Relaxed structures: P2/c ScNbO4(110) on P-4m2 InGaAs2(100) [zincblende (110)]

2 cells of ScNbO4(110) on 3 of InGaAs2(100), with [1-10] along [011]; the film is strained by −0.1% and −2.9% in the plane and +1.9% along its normal. The learned potential PET-MAD placed the film on the substrate, for up to three pairs of terminations. DFT then relaxed up to 6 Å on each side of the interface, with the rest of the substrate held and the rest of the film rigid, and the same atoms of each slab alone.

The interface (36 As, 18 Ga, 18 In, 20 Nb, 80 O and 20 Sc atoms), relaxed in r2SCAN+rVV10:
192
Lattice="4.1287 5.929 0 -8.2574 5.929 0 0 0 57.6" pbc="T T F"
As -0.004 1.472 7.035
As -4.133 7.401 7.035
As -0.004 7.401 7.035
Ga -2.068 2.571 7.804
Ga -6.197 8.5 7.804
Ga -2.068 8.5 7.804
In 0.001 0.029 9.27
In -4.128 5.958 9.27
In 0.001 5.958 9.27
As -2.065 4.346 9.464
As 2.063 4.346 9.464
As -2.065 10.274 9.464
As 0.002 1.565 11.44
As -4.127 7.494 11.44
As 0.002 7.494 11.44
Ga -2.063 2.944 11.506
Ga -6.191 8.873 11.506
Ga -2.063 8.873 11.506
In 0 0 13.541
As -2.064 4.327 13.541
As 2.064 4.327 13.541
In -4.129 5.929 13.541
In 0 5.929 13.541
As -2.064 10.256 13.541
As 0 1.602 15.606
Ga -2.064 2.965 15.606
Ga 2.064 2.965 15.606
As -4.129 7.531 15.606
As 0 7.531 15.606
Ga -2.064 8.893 15.606
In 0 0 17.67
As -2.064 4.327 17.67
As 2.064 4.327 17.67
In -4.129 5.929 17.67
In 0 5.929 17.67
As -2.064 10.256 17.67
As 0 1.602 19.734
Ga -2.064 2.965 19.734
Ga 2.064 2.965 19.734
As -4.129 7.531 19.734
As 0 7.531 19.734
Ga -2.064 8.893 19.734
In 0 0 21.799
As -2.064 4.327 21.799
As 2.064 4.327 21.799
In -4.129 5.929 21.799
In 0 5.929 21.799
As -2.064 10.256 21.799
As 0 1.602 23.863
Ga -2.064 2.965 23.863
Ga 2.064 2.965 23.863
As -4.129 7.531 23.863
As 0 7.531 23.863
Ga -2.064 8.893 23.863
As -2.082 4.314 25.931
As 2.055 4.328 25.901
In -0.016 5.927 25.927
As -2.056 10.301 25.885
In -0.011 0.013 25.954
In -4.115 5.975 25.962
Ga 2.011 2.929 27.923
Ga -2.06 2.955 27.995
As -4.093 7.642 28.011
As -0.049 7.583 27.981
Ga -2.041 9.056 27.996
As -0.015 1.578 28.056
In -0.162 5.696 29.74
In -4.088 5.775 29.791
As 2.025 4.346 29.881
In -4.091 11.643 29.976
As -2.01 10.164 30.148
As -2.129 4.065 30.152
O -3.632 6.034 32.001
O -0.879 7.949 32.005
O 3.49 5.714 32.125
O 0.717 3.111 32.279
Sc -4.183 3.853 32.498
Nb 2.257 4.131 32.631
Nb -2.125 6.845 32.824
Sc -0.233 1.579 33.029
O -4.915 8.681 33.031
O -2.233 1.809 33.182
O -1.179 5.355 33.218
O -5.919 4.413 33.29
O 1.625 4.854 34.284
O -3.401 3.818 34.42
O -7.247 6.765 34.444
O -2.642 7.665 34.421
Nb -6.558 4.994 34.885
Nb -2.602 2.111 34.951
O -0.59 2.921 35.013
Sc -0.335 4.965 34.985
Sc -4.614 8.023 34.956
O -0.048 7.058 35.188
O -4.086 10.059 35.206
O -4.793 6.021 35.287
O 2.702 6.782 36.031
O -2.047 5.594 36.128
O -6.232 8.657 36.115
O -1.43 9.709 36.113
Sc 2.576 4.781 36.335
Nb 0.418 1.774 36.397
Nb -3.72 4.796 36.383
Sc -1.642 7.697 36.355
O -2.953 3.038 36.838
O 0.551 4.922 36.949
O -7.146 5.998 36.877
O -3.63 7.899 36.943
O -0.17 2.318 38.088
O -4.298 5.283 38.088
O -0.796 7.206 38.176
O -4.925 10.171 38.176
Nb -0.067 5.476 38.635
Nb -4.196 8.44 38.635
Sc -2.179 2.505 38.681
Sc -6.308 5.47 38.681
O -1.694 4.566 38.916
O -5.823 7.53 38.916
O 1.771 6.427 38.959
O -2.358 9.391 38.959
O 1.004 4.248 39.807
O -3.125 7.213 39.807
O -3.79 3.145 39.852
O -7.918 6.109 39.852
Sc 0.824 2.24 40.087
Sc -3.305 5.204 40.087
Nb 2.84 5.199 40.133
Nb -1.288 8.163 40.133
O -0.556 6.433 40.591
O -4.684 9.397 40.591
O -1.185 2.427 40.681
O -5.314 5.391 40.681
O 2.275 5.731 41.829
O -1.854 8.695 41.829
O -2.48 4.69 41.918
O -6.609 7.654 41.918
Nb -1.751 2.959 42.377
Nb -5.88 5.924 42.377
Sc 0.265 5.918 42.423
Sc -3.864 8.883 42.423
O 0.087 3.91 42.7
O -4.042 6.875 42.7
O 0.75 7.978 42.658
O -3.378 10.943 42.658
O -0.68 1.732 43.548
O -4.809 4.696 43.548
O -1.345 6.557 43.593
O -5.474 9.521 43.593
Sc 3.268 5.652 43.829
Sc -0.86 8.617 43.829
Nb 1.156 2.682 43.875
Nb -2.973 5.647 43.875
O -2.24 3.916 44.333
O -6.369 6.88 44.333
O 1.259 5.839 44.422
O -2.869 8.804 44.422
O 0.537 3.222 45.551
O -3.592 6.187 45.551
O -0.044 8.092 45.663
O -4.173 11.056 45.663
Nb 0.686 6.364 46.111
Nb -3.442 9.328 46.111
Sc -1.461 3.42 46.178
Sc -5.59 6.384 46.178
O -0.964 5.509 46.398
O -5.092 8.473 46.398
O -1.619 1.415 46.47
O -5.748 4.379 46.47
O -3.086 4.047 47.304
O 1.761 5.124 47.257
O -7.215 7.012 47.304
O -2.368 8.089 47.257
Sc 1.465 3.135 47.515
Sc -2.663 6.1 47.515
Nb 3.574 6.058 47.609
Nb -0.554 9.023 47.609
O -0.481 3.511 48.144
O -4.609 6.476 48.144
O 0.283 7.335 48.148
O -3.846 10.3 48.148
O 3.059 6.492 49.311
O -1.07 9.457 49.311
O -2.19 5.605 49.403
O -6.319 8.57 49.403
Nb -1.04 4.255 49.783
Nb -5.169 7.219 49.783
Sc 1.263 7.028 49.889
Sc -2.866 9.993 49.889
O 0.347 5.304 50.525
O -3.782 8.268 50.525
O -2.052 2.874 50.562
O -6.18 5.838 50.562

The strained slab of P2/c ScNbO4(110) alone (20 Nb, 80 O and 20 Sc atoms), relaxed in r2SCAN+rVV10:
120
Lattice="4.1287 5.929 0 -8.2574 5.929 0 0 0 32" pbc="T T F"
O 0.713 2.881 6.73
O 3.11 5.31 6.679
O -3.416 5.846 6.73
O -1.018 8.275 6.679
Sc -0.185 1.145 7.349
Sc -4.314 4.11 7.349
Nb 2.095 3.935 7.461
Nb -2.034 6.9 7.461
O -0.89 5.553 7.867
O -5.019 8.517 7.867
O -1.967 1.702 7.958
O -6.096 4.667 7.958
O -3.357 3.811 9.116
O 1.552 4.671 9.106
O -7.486 6.775 9.116
O -2.577 7.636 9.106
Nb -2.498 2.124 9.663
Nb -6.627 5.089 9.663
Sc -0.387 5.054 9.743
Sc -4.516 8.019 9.743
O -0.691 3.07 10.011
O -4.82 6.035 10.011
O 0.029 7.101 9.962
O -4.099 10.066 9.962
O 2.685 6.766 10.796
O -1.444 9.731 10.796
O -2.087 5.637 10.864
O -6.216 8.601 10.864
Nb 0.385 1.826 11.135
Nb -3.744 4.791 11.135
Sc 2.537 4.763 11.082
Sc -1.592 7.727 11.082
O -3.007 3.058 11.594
O -7.136 6.022 11.594
O 0.542 4.958 11.707
O -3.587 7.923 11.707
O -0.182 2.342 12.835
O -4.31 5.307 12.835
O -0.808 7.231 12.924
O -4.937 10.195 12.924
Sc -2.191 2.53 13.429
Sc -6.32 5.494 13.429
Nb -0.079 5.5 13.383
Nb -4.208 8.464 13.383
O -1.706 4.59 13.664
O 1.759 6.451 13.706
O -5.835 7.554 13.664
O -2.37 9.415 13.706
O -3.802 3.169 14.6
O 0.992 4.272 14.554
O -7.931 6.133 14.6
O -3.137 7.237 14.554
Sc 0.812 2.264 14.835
Sc -3.317 5.228 14.835
Nb 2.828 5.223 14.881
Nb -1.3 8.187 14.881
O -0.568 6.457 15.338
O -4.696 9.421 15.338
O -1.197 2.451 15.429
O -5.326 5.415 15.429
O 2.263 5.755 16.577
O -1.866 8.72 16.577
O -2.492 4.714 16.665
O -6.621 7.679 16.665
Nb -1.763 2.983 17.125
Nb -5.892 5.948 17.125
Sc 0.253 5.942 17.171
Sc -3.876 8.907 17.171
O 0.075 3.934 17.448
O -4.054 6.899 17.448
O 0.738 8.002 17.406
O -3.391 10.967 17.406
O -0.692 1.756 18.296
O -4.821 4.721 18.296
O -1.358 6.581 18.341
O -5.486 9.546 18.341
Nb 1.144 2.706 18.623
Nb -2.985 5.671 18.623
Sc 3.256 5.676 18.576
Sc -0.872 8.641 18.576
O -2.252 3.94 19.08
O -6.381 6.905 19.08
O 1.247 5.863 19.17
O -2.881 8.828 19.17
O 0.525 3.246 20.299
O -3.604 6.211 20.299
O -0.057 8.116 20.41
O -4.185 11.08 20.41
Sc -1.473 3.444 20.925
Sc -5.602 6.408 20.925
Nb 0.674 6.388 20.859
Nb -3.454 9.352 20.859
O -0.976 5.533 21.145
O -5.104 8.498 21.145
O -1.631 1.439 21.218
O -5.76 4.403 21.218
O 1.749 5.148 22.005
O -2.38 8.113 22.005
O -3.098 4.071 22.052
O -7.227 7.036 22.052
Sc 1.453 3.16 22.263
Sc -2.676 6.124 22.263
Nb 3.562 6.082 22.357
Nb -0.566 9.047 22.357
O -0.493 3.536 22.892
O -4.621 6.5 22.892
O 0.27 7.359 22.895
O -3.858 10.324 22.895
O 3.047 6.516 24.059
O -1.082 9.481 24.059
O -2.202 5.629 24.15
O -6.331 8.594 24.15
Nb -1.052 4.279 24.531
Nb -5.181 7.244 24.531
Sc 1.25 7.052 24.637
Sc -2.878 10.017 24.637
O -2.064 2.898 25.31
O 0.335 5.328 25.273
O -6.192 5.862 25.31
O -3.794 8.293 25.273

The interface (36 As, 18 Ga, 18 In, 20 Nb, 80 O and 20 Sc atoms), relaxed in r2SCAN+rVV10:
192
Lattice="4.1287 5.929 0 -8.2574 5.929 0 0 0 57.6" pbc="T T F"
As -2.07 4.101 7.116
As 2.058 4.101 7.116
As -2.07 10.031 7.116
In -4.135 5.509 7.754
In -0.006 5.509 7.754
In -4.135 11.438 7.754
Ga -2.063 2.978 9.316
Ga 2.066 2.978 9.316
Ga -2.063 8.907 9.316
As 0 1.605 9.363
As -4.128 7.534 9.363
As 0 7.534 9.363
As -2.064 4.307 11.432
As 2.065 4.307 11.432
As -2.064 10.236 11.432
In -4.128 5.923 11.455
In 0.001 5.923 11.455
In -4.128 11.852 11.455
As 0 1.602 13.504
Ga -2.064 2.965 13.504
Ga 2.064 2.965 13.504
As -4.129 7.531 13.504
As 0 7.531 13.504
Ga -2.064 8.893 13.504
In 0 0 15.568
As -2.064 4.327 15.568
As 2.064 4.327 15.568
In -4.129 5.929 15.568
In 0 5.929 15.568
As -2.064 10.256 15.568
As 0 1.602 17.633
Ga -2.064 2.965 17.633
Ga 2.064 2.965 17.633
As -4.129 7.531 17.633
As 0 7.531 17.633
Ga -2.064 8.893 17.633
In 0 0 19.697
As -2.064 4.327 19.697
As 2.064 4.327 19.697
In -4.129 5.929 19.697
In 0 5.929 19.697
As -2.064 10.256 19.697
As 0 1.602 21.761
Ga -2.064 2.965 21.761
Ga 2.064 2.965 21.761
As -4.129 7.531 21.761
As 0 7.531 21.761
Ga -2.064 8.893 21.761
In 0 0 23.826
As -2.064 4.327 23.826
As 2.064 4.327 23.826
In -4.129 5.929 23.826
In 0 5.929 23.826
As -2.064 10.256 23.826
As -0.006 1.582 25.884
Ga -2.032 2.982 25.883
Ga 2.042 2.958 25.857
As -4.158 7.493 25.914
As 0.028 7.54 25.925
Ga -2.078 8.851 25.883
As -1.934 4.434 27.898
As 2.017 4.378 27.894
In -4.175 5.723 27.858
As -2.143 10.168 27.96
In -4.122 11.849 27.96
In 0.054 6.133 28.147
Ga -6.277 8.463 29.466
Ga -1.897 2.932 29.812
As -4.179 7.281 29.932
Ga -2.21 8.685 29.971
As -0.003 1.357 30.168
As 0.049 7.729 30.233
O -1.605 3.58 31.679
O -2.906 9.13 31.749
O 1.115 5.514 32.123
O -5.899 6.738 32.287
Sc 1.664 7.453 32.536
Nb -4.478 7.885 32.57
Nb -0.464 4.775 32.694
Sc -6.449 4.885 32.67
O -5.383 9.377 33.029
O -1.386 6.29 33.06
O -0.602 1.39 33.229
O -4.592 4.374 33.157
O -3.88 7.188 34.208
O 0.11 4.034 34.315
O 0.83 8.034 34.28
O -3.323 11.038 34.377
Nb -4.068 3.838 34.819
Nb 0.045 0.923 34.865
Sc 2.133 3.863 34.881
Sc -1.993 6.825 34.92
O -2.437 4.75 35.102
O -6.562 7.744 35.113
O 2.336 5.851 35.178
O -1.767 8.833 35.157
O -1.016 2.12 36.045
O -5.131 5.121 35.959
O -4.474 9.183 36.046
O -0.35 6.187 36.051
Sc -0.839 4.123 36.287
Sc -4.959 7.121 36.258
Nb 1.285 7.074 36.332
Nb -2.831 10.066 36.323
O -3.579 2.883 36.769
O -7.694 5.864 36.796
O 1.168 3.937 36.879
O -2.963 6.901 36.873
O 1.866 6.56 38.018
O -2.263 9.525 38.018
O -1.636 4.637 38.106
O -5.765 7.601 38.106
Sc -0.253 0.444 38.612
Sc -4.382 3.409 38.612
Nb 1.763 3.403 38.565
Nb -2.365 6.367 38.565
O -0.738 7.278 38.846
O -4.867 10.242 38.846
O -0.074 2.452 38.889
O -4.203 5.417 38.889
O 0.692 4.63 39.737
O -3.436 7.595 39.737
O -2.771 2.77 39.782
O -6.9 5.734 39.782
Sc 0.873 6.639 40.017
Sc -3.256 9.604 40.017
Nb -1.144 3.68 40.064
Nb -5.272 6.645 40.064
O -1.877 5.411 40.521
O -6.005 8.375 40.521
O 2.882 6.452 40.611
O -1.247 9.417 40.611
O -0.578 3.148 41.759
O -4.707 6.113 41.759
O 0.048 7.153 41.848
O -4.081 10.118 41.848
Nb 3.448 5.919 42.307
Nb -0.681 8.884 42.307
Sc 1.431 2.961 42.353
Sc -2.697 5.925 42.353
O -3.182 3.865 42.588
O 1.61 4.969 42.63
O -7.311 6.83 42.588
O -2.519 7.933 42.63
O -1.087 5.286 43.523
O 2.377 7.147 43.478
O -5.215 8.251 43.523
O -1.752 10.111 43.478
Sc -1.572 3.227 43.759
Sc -5.7 6.191 43.759
Nb 0.54 6.197 43.805
Nb -3.588 9.161 43.805
O -0.192 7.927 44.263
O -4.321 10.892 44.263
O 0.437 3.04 44.353
O -3.692 6.004 44.353
O 1.16 5.656 45.481
O -2.969 8.621 45.481
O -2.388 3.752 45.593
O -6.516 6.716 45.593
Nb 1.01 2.515 46.041
Nb -3.119 5.48 46.041
Sc 3.158 5.459 46.108
Sc -0.971 8.424 46.108
O -1.469 6.334 46.328
O -5.597 9.299 46.328
O -0.813 1.535 46.4
O -4.942 4.5 46.4
O -0.064 3.755 47.187
O -4.193 6.719 47.187
O 0.654 7.796 47.234
O -3.474 10.761 47.234
Sc 0.231 5.743 47.446
Sc -3.897 8.708 47.446
Nb -1.878 2.821 47.539
Nb -6.006 5.785 47.539
O -2.715 4.508 48.078
O 2.177 5.367 48.074
O -6.843 7.473 48.078
O -1.952 8.332 48.074
O -1.362 2.386 49.241
O -5.491 5.351 49.241
O -0.242 6.238 49.333
O -4.371 9.203 49.333
Nb 2.737 4.624 49.713
Nb -1.392 7.588 49.713
Sc 0.434 1.851 49.819
Sc -3.695 4.815 49.819
O 1.35 3.575 50.455
O 3.748 6.005 50.492
O -2.779 6.539 50.455
O -0.38 8.969 50.492
